Relaxed structures from a DFT study of Ni(CH2CHCH) adsorbed on Ni(111)

They can include metastable forms and reference structures, such as a clean host or a free molecule. Learned potentials proposed many of the starting structures, and made any amorphous part.

A slab (C3H4Ni65, net moment 39.3 μB), relaxed in rev-vdW-DF2 with the first 32 atoms held:
72
Lattice="9.8909 0 0 -4.9455 8.5658 0 0 0 22.5" pbc="T T F"
Ni 0 0 6
Ni 2.473 0 6
Ni 4.946 0 6
Ni 7.418 0 6
Ni -1.236 2.141 6
Ni 1.236 2.141 6
Ni 3.709 2.141 6
Ni 6.182 2.141 6
Ni -2.473 4.283 6
Ni 0 4.283 6
Ni 2.473 4.283 6
Ni 4.946 4.283 6
Ni -3.709 6.424 6
Ni -1.236 6.424 6
Ni 1.236 6.424 6
Ni 3.709 6.424 6
Ni 0 1.428 8.019
Ni 2.473 1.428 8.019
Ni 4.946 1.428 8.019
Ni 7.418 1.428 8.019
Ni -1.236 3.569 8.019
Ni 1.236 3.569 8.019
Ni 3.709 3.569 8.019
Ni 6.182 3.569 8.019
Ni -2.473 5.71 8.019
Ni 0 5.71 8.019
Ni 2.473 5.71 8.019
Ni 4.946 5.71 8.019
Ni -3.709 7.852 8.019
Ni -1.236 7.852 8.019
Ni 1.236 7.852 8.019
Ni 3.709 7.852 8.019
Ni 1.237 0.708 10.029
Ni 3.717 0.706 10.024
Ni 6.192 0.721 10.037
Ni 8.663 0.707 10.032
Ni 0.007 2.85 10.031
Ni 2.476 2.849 10.031
Ni 4.955 2.854 10.034
Ni 1.24 4.994 10.027
Ni 3.728 4.987 10.046
Ni 6.188 4.995 10.033
Ni -2.457 7.134 10.014
Ni -0.004 7.125 10.041
Ni 2.479 7.132 10.03
Ni 4.95 7.134 10.018
Ni 7.427 2.863 10.051
Ni -1.246 4.984 10.061
Ni 2.502 0.048 12.026
Ni 4.967 0.001 12.018
Ni -1.204 2.106 12.022
Ni 3.703 2.124 12.014
Ni 0.038 4.261 12.021
Ni 2.469 4.275 12.025
Ni -3.695 6.436 11.995
Ni 1.251 6.415 12.028
Ni 3.71 6.424 12.028
Ni 2.48 8.555 12.03
Ni 1.241 2.131 12.054
Ni 6.191 2.114 12.056
Ni -2.444 4.239 12.149
Ni 4.923 4.256 12.067
Ni -1.211 6.423 12.092
Ni 4.937 8.553 12.06
C -2.582 6.133 13.623
C 6.101 3.897 13.787
H 5.086 4.402 13.881
Ni -3.608 7.772 13.871
H -1.642 6.635 14.012
C -2.671 4.762 14.077
H 6.094 2.933 14.314
H -1.879 4.381 14.735

A slab (C3H4Ni65, net moment 38.8 μB), relaxed in rev-vdW-DF2 with the first 32 atoms held:
72
Lattice="9.8909 0 0 -4.9455 8.5658 0 0 0 22.5" pbc="T T F"
Ni 0 0 6
Ni 2.473 0 6
Ni 4.946 0 6
Ni 7.418 0 6
Ni -1.236 2.141 6
Ni 1.236 2.141 6
Ni 3.709 2.141 6
Ni 6.182 2.141 6
Ni -2.473 4.283 6
Ni 0 4.283 6
Ni 2.473 4.283 6
Ni 4.946 4.283 6
Ni -3.709 6.424 6
Ni -1.236 6.424 6
Ni 1.236 6.424 6
Ni 3.709 6.424 6
Ni 0 1.428 8.019
Ni 2.473 1.428 8.019
Ni 4.946 1.428 8.019
Ni 7.418 1.428 8.019
Ni -1.236 3.569 8.019
Ni 1.236 3.569 8.019
Ni 3.709 3.569 8.019
Ni 6.182 3.569 8.019
Ni -2.473 5.71 8.019
Ni 0 5.71 8.019
Ni 2.473 5.71 8.019
Ni 4.946 5.71 8.019
Ni -3.709 7.852 8.019
Ni -1.236 7.852 8.019
Ni 1.236 7.852 8.019
Ni 3.709 7.852 8.019
Ni 3.711 0.714 10.027
Ni 6.202 0.707 10.047
Ni 0.008 2.853 10.033
Ni 2.478 2.856 10.04
Ni 4.956 2.855 10.03
Ni 7.425 2.853 10.029
Ni -1.227 4.995 10.032
Ni 1.247 4.992 10.031
Ni 3.717 4.99 10.013
Ni 6.188 5.011 10.049
Ni -2.474 7.136 10.035
Ni 0.002 7.141 10.025
Ni 2.473 7.144 10.01
Ni 4.956 7.132 10.033
Ni 1.224 0.703 10.056
Ni 8.669 0.7 10.053
Ni 2.505 0.016 12.018
Ni 4.944 0.012 12.022
Ni 1.25 2.149 12.033
Ni 3.721 2.146 12.034
Ni 6.191 2.147 12.03
Ni -1.221 2.16 12.02
Ni -2.456 4.276 12.025
Ni 4.96 4.271 12.017
Ni -1.228 6.424 12.023
Ni 1.178 6.423 12.017
Ni 3.707 6.405 11.973
Ni 7.42 0.012 12.092
Ni 0.014 4.278 12.051
Ni 2.49 4.274 12.071
Ni -3.654 6.434 12.151
Ni -4.914 8.551 12.155
C 3.538 7.527 13.597
Ni 2.478 5.908 13.858
H 2.767 8.279 13.963
C 5.928 6.814 14.086
C 4.876 7.818 14.071
H 5.61 5.79 14.337
H -3.042 7.112 14.599
H 0.091 0.172 14.653

A slab (C3H4Ni65, net moment 39.4 μB), relaxed in rev-vdW-DF2 with the first 32 atoms held:
72
Lattice="9.8909 0 0 -4.9455 8.5658 0 0 0 22.5" pbc="T T F"
Ni 0 0 6
Ni 2.473 0 6
Ni 4.946 0 6
Ni 7.418 0 6
Ni -1.236 2.141 6
Ni 1.236 2.141 6
Ni 3.709 2.141 6
Ni 6.182 2.141 6
Ni -2.473 4.283 6
Ni 0 4.283 6
Ni 2.473 4.283 6
Ni 4.946 4.283 6
Ni -3.709 6.424 6
Ni -1.236 6.424 6
Ni 1.236 6.424 6
Ni 3.709 6.424 6
Ni 0 1.428 8.019
Ni 2.473 1.428 8.019
Ni 4.946 1.428 8.019
Ni 7.418 1.428 8.019
Ni -1.236 3.569 8.019
Ni 1.236 3.569 8.019
Ni 3.709 3.569 8.019
Ni 6.182 3.569 8.019
Ni -2.473 5.71 8.019
Ni 0 5.71 8.019
Ni 2.473 5.71 8.019
Ni 4.946 5.71 8.019
Ni -3.709 7.852 8.019
Ni -1.236 7.852 8.019
Ni 1.236 7.852 8.019
Ni 3.709 7.852 8.019
Ni 1.247 0.714 10.036
Ni 3.713 0.709 10.009
Ni 6.189 0.716 10.033
Ni 8.668 0.71 10.035
Ni 0.014 2.849 10.036
Ni 7.424 2.85 10.036
Ni 2.481 2.86 10.033
Ni 4.954 2.858 10.038
Ni -1.237 4.993 10.024
Ni 1.246 4.988 10.027
Ni 3.72 4.991 10.04
Ni -2.472 7.138 10.032
Ni 0.003 7.134 10.014
Ni 2.488 7.131 10.037
Ni 4.949 7.138 10.041
Ni 6.169 4.984 10.06
Ni -1.22 2.137 12.035
Ni 3.769 2.115 12.008
Ni -2.452 4.281 12.025
Ni -0.012 4.286 12.02
Ni -3.679 6.436 12.026
Ni -1.231 6.416 12.025
Ni 1.219 6.444 12.005
Ni 0.022 8.533 12.003
Ni 2.497 8.562 12.025
Ni 0.02 0.006 12.052
Ni 6.22 2.134 12.051
Ni 1.235 2.157 12.058
Ni 2.44 4.322 12.056
Ni 3.728 6.432 12.067
Ni -2.455 8.544 12.052
Ni 4.957 4.292 12.176
C 3.622 4.798 13.755
Ni 2.573 1.493 13.876
C 4.307 2.359 13.858
H 2.541 4.47 13.878
C 4.567 3.752 14.11
H 5.03 1.672 14.336
H 3.761 5.767 14.258
H 5.417 4.017 14.753

A slab (C3H4Ni65, net moment 38.7 μB), relaxed in rev-vdW-DF2 with the first 32 atoms held:
72
Lattice="9.8909 0 0 -4.9455 8.5658 0 0 0 22.5" pbc="T T F"
Ni 0 0 6
Ni 2.473 0 6
Ni 4.946 0 6
Ni 7.418 0 6
Ni -1.236 2.141 6
Ni 1.236 2.141 6
Ni 3.709 2.141 6
Ni 6.182 2.141 6
Ni -2.473 4.283 6
Ni 0 4.283 6
Ni 2.473 4.283 6
Ni 4.946 4.283 6
Ni -3.709 6.424 6
Ni -1.236 6.424 6
Ni 1.236 6.424 6
Ni 3.709 6.424 6
Ni 0 1.428 8.019
Ni 2.473 1.428 8.019
Ni 4.946 1.428 8.019
Ni 7.418 1.428 8.019
Ni -1.236 3.569 8.019
Ni 1.236 3.569 8.019
Ni 3.709 3.569 8.019
Ni 6.182 3.569 8.019
Ni -2.473 5.71 8.019
Ni 0 5.71 8.019
Ni 2.473 5.71 8.019
Ni 4.946 5.71 8.019
Ni -3.709 7.852 8.019
Ni -1.236 7.852 8.019
Ni 1.236 7.852 8.019
Ni 3.709 7.852 8.019
Ni 1.241 0.712 10.033
Ni 3.708 0.713 10.033
Ni 6.185 0.714 10.026
Ni 8.658 0.713 10.028
Ni 0 2.863 10.043
Ni 2.476 2.855 10.03
Ni 4.945 2.865 10.039
Ni 7.416 2.852 10.021
Ni -1.232 5 10.021
Ni 1.235 4.996 10.04
Ni 3.711 4.996 10.04
Ni 6.176 4.996 10.033
Ni -2.476 7.132 10.04
Ni 0.018 7.147 10.004
Ni 4.955 7.13 10.049
Ni 2.492 7.128 10.057
Ni -0.002 0.037 12.022
Ni 2.468 -0.001 12.045
Ni 4.942 0.007 12.026
Ni 7.406 0.016 12.029
Ni 1.229 2.146 12.033
Ni 3.702 2.139 12.03
Ni 6.171 2.137 12.016
Ni 8.65 2.136 12.03
Ni 7.43 4.238 11.999
Ni 2.426 4.261 12.025
Ni 1.217 6.436 12.026
Ni -1.204 6.46 11.993
Ni -0.028 4.301 12.081
Ni 4.917 4.269 12.116
Ni 3.681 6.445 12.106
Ni 6.175 6.43 12.123
C 4.939 5.639 13.433
H 3.944 6.181 13.765
Ni -2.235 5.555 13.862
C 5.78 5.623 14.636
H 6.373 3.525 14.721
C 6.522 4.527 15.131
H 5.666 6.497 15.294
H 6.913 4.576 16.151

A slab (C3H4Ni65, net moment 39.3 μB), relaxed in rev-vdW-DF2 with the first 32 atoms held:
72
Lattice="9.8909 0 0 -4.9455 8.5658 0 0 0 22.5" pbc="T T F"
Ni 0 0 6
Ni 2.473 0 6
Ni 4.946 0 6
Ni 7.418 0 6
Ni -1.236 2.141 6
Ni 1.236 2.141 6
Ni 3.709 2.141 6
Ni 6.182 2.141 6
Ni -2.473 4.283 6
Ni 0 4.283 6
Ni 2.473 4.283 6
Ni 4.946 4.283 6
Ni -3.709 6.424 6
Ni -1.236 6.424 6
Ni 1.236 6.424 6
Ni 3.709 6.424 6
Ni 0 1.428 8.019
Ni 2.473 1.428 8.019
Ni 4.946 1.428 8.019
Ni 7.418 1.428 8.019
Ni -1.236 3.569 8.019
Ni 1.236 3.569 8.019
Ni 3.709 3.569 8.019
Ni 6.182 3.569 8.019
Ni -2.473 5.71 8.019
Ni 0 5.71 8.019
Ni 2.473 5.71 8.019
Ni 4.946 5.71 8.019
Ni -3.709 7.852 8.019
Ni -1.236 7.852 8.019
Ni 1.236 7.852 8.019
Ni 3.709 7.852 8.019
Ni 1.246 0.706 10.031
Ni 3.706 0.704 10.045
Ni 6.188 0.716 10.035
Ni 8.653 0.715 10.005
Ni 0.017 2.847 10.034
Ni 4.949 2.853 10.029
Ni 7.422 2.861 10.024
Ni -1.228 4.994 10.029
Ni 1.243 4.994 10.032
Ni 3.716 4.991 10.024
Ni 6.192 5.014 10.046
Ni 0.006 7.138 10.027
Ni 2.484 7.144 10.036
Ni 4.965 7.128 10.032
Ni 2.462 2.838 10.054
Ni -2.468 7.148 10.058
Ni -1.256 2.181 12.009
Ni 3.749 2.157 12.018
Ni 6.191 2.152 12.032
Ni -2.466 4.29 12.023
Ni 0.021 4.282 12.034
Ni 2.485 4.288 12.022
Ni 4.956 4.29 12.022
Ni -1.194 6.41 12.013
Ni 1.254 6.425 12.032
Ni 3.707 6.407 12.014
Ni 4.885 8.536 11.964
Ni 0.037 8.564 12.023
Ni 2.507 0 12.143
Ni 7.422 0.014 12.06
Ni 1.239 2.119 12.129
Ni -3.68 6.434 12.164
C 1.698 1.032 13.838
Ni -0.187 1.261 13.866
C -3.497 7.028 14.066
C -2.745 8.277 14.127
H 2.298 1.833 14.312
H 5.325 7.102 14.315
H -3.006 6.184 14.568
H -1.772 8.227 14.639
